Relaxed structures from a DFT study of iPrOH adsorbed on bare InP(110)

They can include metastable forms and reference structures, such as a clean host or a free molecule. Learned potentials proposed many of the starting structures, and made any amorphous part.

A slab (C3H8In30OP30), relaxed in r2SCAN+rVV10 with the first 24 atoms held:
72
Lattice="12.4857 0 0 0 11.7716 0 0 0 30" pbc="T T F"
P 2.082 1.655 5
P 6.243 1.657 5.001
P 10.404 1.655 5
P 2.081 7.543 5.002
P 6.243 7.545 5.001
P 10.405 7.543 5.002
In 0 0.414 5.651
In 4.163 0.413 5.651
In 8.323 0.413 5.651
In 0 6.3 5.651
In 4.162 6.301 5.651
In 8.323 6.301 5.651
In 2.083 2.927 7.23
In 6.243 2.928 7.231
In 10.403 2.927 7.23
In 2.08 8.813 7.234
In 6.243 8.815 7.232
In 10.406 8.813 7.234
P 0 4.403 7.308
P 4.162 4.407 7.311
P 8.323 4.407 7.311
P 0 10.293 7.313
P 4.161 10.292 7.313
P 8.325 10.292 7.313
In 4.158 0.023 9.386
In 8.323 0.015 9.392
In 12.484 0.014 9.393
P 2.076 1.514 9.392
P 6.244 1.514 9.389
P 10.402 1.516 9.396
In 0.007 5.883 9.394
In 4.153 5.889 9.39
In 8.338 5.892 9.39
P 2.079 7.392 9.393
P 6.247 7.373 9.372
P 10.414 7.392 9.393
P 4.163 10.306 11.438
P 0.017 4.392 11.476
P 4.156 4.389 11.463
P 8.316 4.418 11.477
In 2.091 8.827 11.543
In 6.228 8.824 11.485
In 10.405 8.825 11.539
P 0.003 10.296 11.473
P 8.319 10.296 11.475
In 2.094 2.882 11.585
In 6.241 2.916 11.558
In 10.406 2.939 11.556
In 0.023 0.412 13.146
In 8.331 0.429 13.133
In 4.116 6.283 13.104
In 8.328 6.321 13.123
In 12.473 6.297 13.118
In 4.209 0.252 13.305
P 6.203 7.539 13.726
P 2.119 1.609 13.802
P 6.257 1.668 13.774
P 10.42 1.655 13.78
P 2.063 7.547 13.781
P 10.401 7.559 13.782
H 5.022 9.565 14.478
O 4.505 10.32 14.83
H 6.774 9.798 16.151
H 6.494 11.555 16.235
C 4.696 10.372 16.275
H 4.123 0.672 16.404
H 2.765 11.305 16.508
C 6.16 10.581 16.602
H 4.356 9.403 16.656
C 3.804 11.473 16.794
H 6.309 10.55 17.682
H 3.862 11.515 17.883

A slab (C3H8In30OP30), relaxed in r2SCAN+rVV10 with the first 24 atoms held:
72
Lattice="12.4857 0 0 0 11.7716 0 0 0 30" pbc="T T F"
P 2.082 1.655 5
P 6.243 1.657 5.001
P 10.404 1.655 5
P 2.081 7.543 5.002
P 6.243 7.545 5.001
P 10.405 7.543 5.002
In 0 0.414 5.651
In 4.163 0.413 5.651
In 8.323 0.413 5.651
In 0 6.3 5.651
In 4.162 6.301 5.651
In 8.323 6.301 5.651
In 2.083 2.927 7.23
In 6.243 2.928 7.231
In 10.403 2.927 7.23
In 2.08 8.813 7.234
In 6.243 8.815 7.232
In 10.406 8.813 7.234
P 0 4.403 7.308
P 4.162 4.407 7.311
P 8.323 4.407 7.311
P 0 10.293 7.313
P 4.161 10.292 7.313
P 8.325 10.292 7.313
In 4.167 0.002 9.391
In 8.318 0.003 9.396
In 12.473 0.006 9.392
P 2.077 1.49 9.373
P 6.242 1.506 9.391
P 10.397 1.507 9.391
In -0.001 5.897 9.387
In 4.166 5.908 9.386
In 8.324 5.899 9.392
P 2.078 7.397 9.392
P 6.247 7.4 9.392
P 10.407 7.4 9.397
P 4.162 4.417 11.438
In 2.092 2.941 11.489
In 6.233 2.937 11.54
In 10.402 2.938 11.539
P 0 4.409 11.47
P 8.319 4.409 11.472
P 0.008 10.302 11.48
P 4.161 10.273 11.465
P 8.307 10.281 11.474
In 2.079 8.794 11.565
In 6.23 8.775 11.58
In 10.402 8.825 11.556
In 4.196 0.399 13.104
In 8.333 0.412 13.12
In 12.482 0.436 13.124
In 8.298 6.3 13.142
In 12.473 6.311 13.129
In 4.123 6.147 13.29
P 2.115 1.664 13.731
P 6.254 1.659 13.778
P 10.405 1.673 13.781
P 2.064 7.539 13.781
P 6.207 7.505 13.796
P 10.387 7.54 13.779
H 3.447 3.713 14.543
O 3.895 4.508 14.893
H 2.35 4.984 16.192
H 4.007 6.817 16.226
C 3.417 4.735 16.256
H 3.07 2.633 16.604
H 5.26 5.698 16.797
C 4.189 5.91 16.805
H 4.678 3.207 17.086
C 3.618 3.464 17.052
H 3.879 6.104 17.832
H 3.254 3.603 18.071

A slab (C3H8In30OP30), relaxed in r2SCAN+rVV10 with the first 24 atoms held:
72
Lattice="12.4857 0 0 0 11.7716 0 0 0 30" pbc="T T F"
P 2.082 1.655 5
P 6.243 1.657 5.001
P 10.404 1.655 5
P 2.081 7.543 5.002
P 6.243 7.545 5.001
P 10.405 7.543 5.002
In 0 0.414 5.651
In 4.163 0.413 5.651
In 8.323 0.413 5.651
In 0 6.3 5.651
In 4.162 6.301 5.651
In 8.323 6.301 5.651
In 2.083 2.927 7.23
In 6.243 2.928 7.231
In 10.403 2.927 7.23
In 2.08 8.813 7.234
In 6.243 8.815 7.232
In 10.406 8.813 7.234
P 0 4.403 7.308
P 4.162 4.407 7.311
P 8.323 4.407 7.311
P 0 10.293 7.313
P 4.161 10.292 7.313
P 8.325 10.292 7.313
In 4.169 0.002 9.392
In 8.32 0.003 9.395
In 12.476 0.005 9.392
P 2.079 1.49 9.373
P 6.244 1.506 9.391
P 10.399 1.507 9.391
In 0.002 5.897 9.387
In 4.167 5.909 9.385
In 8.326 5.899 9.392
P 2.08 7.399 9.393
P 6.249 7.4 9.391
P 10.409 7.4 9.396
P 4.166 4.419 11.437
In 2.097 2.943 11.488
In 6.236 2.938 11.54
In 10.406 2.939 11.538
P 0.005 4.409 11.47
P 8.322 4.41 11.473
P 0.013 10.302 11.481
P 4.165 10.274 11.466
P 8.312 10.28 11.473
In 2.084 8.793 11.568
In 6.234 8.775 11.58
In 10.408 8.824 11.556
In 0.001 0.438 13.125
In 4.202 0.4 13.105
In 8.339 0.41 13.117
In 8.304 6.3 13.143
In 12.48 6.309 13.132
In 4.13 6.145 13.294
P 2.12 1.666 13.731
P 6.261 1.658 13.777
P 10.409 1.673 13.781
P 2.07 7.538 13.786
P 6.213 7.505 13.796
P 10.393 7.539 13.78
H 3.453 3.69 14.513
O 3.922 4.473 14.864
C 3.571 4.62 16.275
H 2.489 4.789 16.326
H 4.008 6.739 16.263
H 3.414 2.488 16.57
H 5.386 5.699 16.673
C 4.309 5.832 16.79
H 5.015 3.164 16.916
C 3.942 3.343 16.996
H 4.088 5.972 17.849
H 3.672 3.418 18.051

A slab (C3H8In30OP30), relaxed in r2SCAN+rVV10 with the first 24 atoms held:
72
Lattice="12.4857 0 0 0 11.7716 0 0 0 30" pbc="T T F"
P 2.082 1.655 5
P 6.243 1.657 5.001
P 10.404 1.655 5
P 2.081 7.543 5.002
P 6.243 7.545 5.001
P 10.405 7.543 5.002
In 0 0.414 5.651
In 4.163 0.413 5.651
In 8.323 0.413 5.651
In 0 6.3 5.651
In 4.162 6.301 5.651
In 8.323 6.301 5.651
In 2.083 2.927 7.23
In 6.243 2.928 7.231
In 10.403 2.927 7.23
In 2.08 8.813 7.234
In 6.243 8.815 7.232
In 10.406 8.813 7.234
P 0 4.403 7.308
P 4.162 4.407 7.311
P 8.323 4.407 7.311
P 0 10.293 7.313
P 4.161 10.292 7.313
P 8.325 10.292 7.313
In 4.158 0.024 9.386
In 8.322 0.014 9.392
In 12.483 0.014 9.393
P 2.075 1.514 9.392
P 6.244 1.514 9.389
P 10.401 1.516 9.396
In 0.006 5.883 9.394
In 4.154 5.89 9.389
In 8.336 5.892 9.389
P 2.079 7.393 9.393
P 6.246 7.375 9.373
P 10.414 7.392 9.393
P 4.162 10.307 11.439
P 0.016 4.393 11.476
P 4.155 4.389 11.461
P 8.316 4.418 11.477
In 2.091 8.827 11.543
In 6.228 8.825 11.488
In 10.404 8.825 11.54
P 0.003 10.296 11.473
P 8.319 10.296 11.474
In 2.093 2.883 11.583
In 6.24 2.917 11.557
In 10.405 2.939 11.556
In 0.022 0.413 13.145
In 8.329 0.43 13.132
In 4.116 6.283 13.103
In 8.326 6.321 13.123
In 12.472 6.298 13.119
In 4.207 0.256 13.302
P 6.201 7.54 13.727
P 2.118 1.612 13.801
P 6.256 1.67 13.773
P 10.419 1.654 13.78
P 2.063 7.547 13.78
P 10.4 7.559 13.782
H 4.998 9.568 14.483
O 4.491 10.329 14.835
H 6.762 9.761 16.134
H 6.531 11.525 16.204
C 4.702 10.394 16.278
H 4.195 0.712 16.396
H 2.803 11.389 16.519
C 6.175 10.564 16.584
H 4.338 9.439 16.674
C 3.849 11.526 16.795
H 6.337 10.539 17.664
H 3.918 11.573 17.883
